Relaxed structures: Fm-3m Al(100) on Fm-3m ThSe(100)

9 cells of Al(100) on 4 of ThSe(100), with [01-1] along [011]; the film is strained by −0.7% and −0.7% in the plane and +0.9% along its normal. The learned potential PET-MAD placed the film on the substrate, for up to three pairs of terminations. DFT then relaxed up to 6 Å on each side of the interface, with the rest of the substrate held and the rest of the film rigid, and the same atoms of each slab alone.

The interface (Al54Se16Th16), relaxed in r2SCAN+rVV10:
86
Lattice="8.3811 0 0 0 8.3811 0 0 0 35.84" pbc="T T F"
Se 0.02 4.12 6.69
Se 4.21 4.12 6.69
Se 0.02 8.31 6.69
Se 4.21 8.31 6.69
Th 2.115 2.022 7.297
Th 6.306 2.022 7.297
Th 2.115 6.213 7.297
Th 6.306 6.213 7.297
Th 0.011 4.158 9.785
Th 4.202 4.158 9.785
Th 0.011 8.348 9.785
Th 4.202 8.348 9.785
Se 2.107 2.063 10.151
Se 6.298 2.063 10.151
Se 2.107 6.253 10.151
Se 6.298 6.253 10.151
Se 8.331 0.027 12.847
Se 4.24 0.044 12.868
Se 0.053 4.231 12.886
Se 4.137 4.215 12.902
Th 6.281 6.276 13.037
Th 2.081 2.065 13.084
Th 6.298 2.181 13.072
Th 2.1 6.384 13.077
Se 6.295 6.432 15.925
Th 4.151 0.023 16.037
Th 0.03 0.057 15.993
Se 6.261 2.103 16.002
Se 2.105 2.239 16.015
Se 2.073 6.286 16.006
Th 4.279 4.314 16.092
Th 8.276 4.284 16.067
Al 6.221 6.323 18.763
Al 6.224 0.674 18.889
Al 6.235 3.603 18.862
Al 0.569 6.337 18.874
Al 3.504 6.341 18.866
Al 0.624 0.734 19.009
Al 3.445 0.733 19.012
Al 0.627 3.555 19.022
Al 3.455 3.561 19.019
Al 2.038 2.147 20.883
Al 4.856 2.144 20.878
Al 7.601 2.143 20.877
Al 2.037 4.968 20.875
Al 4.851 4.957 20.89
Al 7.607 4.954 20.891
Al 2.035 7.71 20.877
Al 4.843 7.716 20.895
Al 7.611 7.716 20.892
Al 0.631 0.742 22.811
Al 3.445 0.742 22.811
Al 6.229 0.745 22.831
Al 6.229 3.549 22.828
Al 0.635 3.553 22.81
Al 3.442 3.553 22.809
Al 0.636 6.338 22.831
Al 3.44 6.337 22.829
Al 6.229 6.34 22.832
Al 2.038 2.149 24.832
Al 4.832 2.149 24.832
Al 7.626 2.149 24.832
Al 2.038 4.942 24.832
Al 4.832 4.942 24.832
Al 7.626 4.942 24.832
Al 2.038 7.736 24.832
Al 4.832 7.736 24.832
Al 7.626 7.736 24.832
Al 0.639 0.75 26.858
Al 3.433 0.75 26.858
Al 6.227 0.75 26.858
Al 0.639 3.544 26.858
Al 3.433 3.544 26.858
Al 6.227 3.544 26.858
Al 0.639 6.338 26.858
Al 3.433 6.338 26.858
Al 6.227 6.338 26.858
Al 2.037 2.146 28.897
Al 4.83 2.146 28.897
Al 7.624 2.146 28.897
Al 2.037 4.939 28.897
Al 4.83 4.939 28.897
Al 7.624 4.939 28.897
Al 2.037 7.733 28.897
Al 4.83 7.733 28.897
Al 7.624 7.733 28.897

The strained slab of Fm-3m Al(100) alone (Al54), relaxed in r2SCAN+rVV10:
54
Lattice="8.3811 0 0 0 8.3811 0 0 0 24" pbc="T T F"
Al 0.645 0.789 7.12
Al 3.439 0.789 7.12
Al 6.233 0.789 7.12
Al 0.645 3.583 7.12
Al 3.439 3.583 7.12
Al 6.233 3.583 7.12
Al 0.645 6.377 7.12
Al 3.439 6.377 7.12
Al 6.233 6.377 7.12
Al 2.042 2.186 9.077
Al 4.836 2.186 9.077
Al 7.629 2.186 9.077
Al 2.042 4.98 9.077
Al 4.836 4.98 9.077
Al 7.629 4.98 9.077
Al 2.042 7.774 9.077
Al 4.836 7.774 9.077
Al 7.629 7.774 9.077
Al 0.645 0.79 10.99
Al 3.439 0.79 10.99
Al 6.233 0.79 10.99
Al 0.645 3.583 10.99
Al 3.439 3.583 10.99
Al 6.233 3.583 10.99
Al 0.645 6.377 10.99
Al 3.439 6.377 10.99
Al 6.233 6.377 10.99
Al 2.042 2.187 13.014
Al 4.836 2.187 13.014
Al 7.63 2.187 13.014
Al 2.042 4.981 13.014
Al 4.836 4.981 13.014
Al 7.63 4.981 13.014
Al 2.042 7.774 13.014
Al 4.836 7.774 13.014
Al 7.63 7.774 13.014
Al 0.643 0.789 15.04
Al 3.437 0.789 15.04
Al 6.23 0.789 15.04
Al 0.643 3.582 15.04
Al 3.437 3.582 15.04
Al 6.23 3.582 15.04
Al 0.643 6.376 15.04
Al 3.437 6.376 15.04
Al 6.23 6.376 15.04
Al 2.041 2.184 17.079
Al 4.834 2.184 17.079
Al 7.628 2.184 17.079
Al 2.041 4.978 17.079
Al 4.834 4.978 17.079
Al 7.628 4.978 17.079
Al 2.041 7.771 17.079
Al 4.834 7.771 17.079
Al 7.628 7.771 17.079
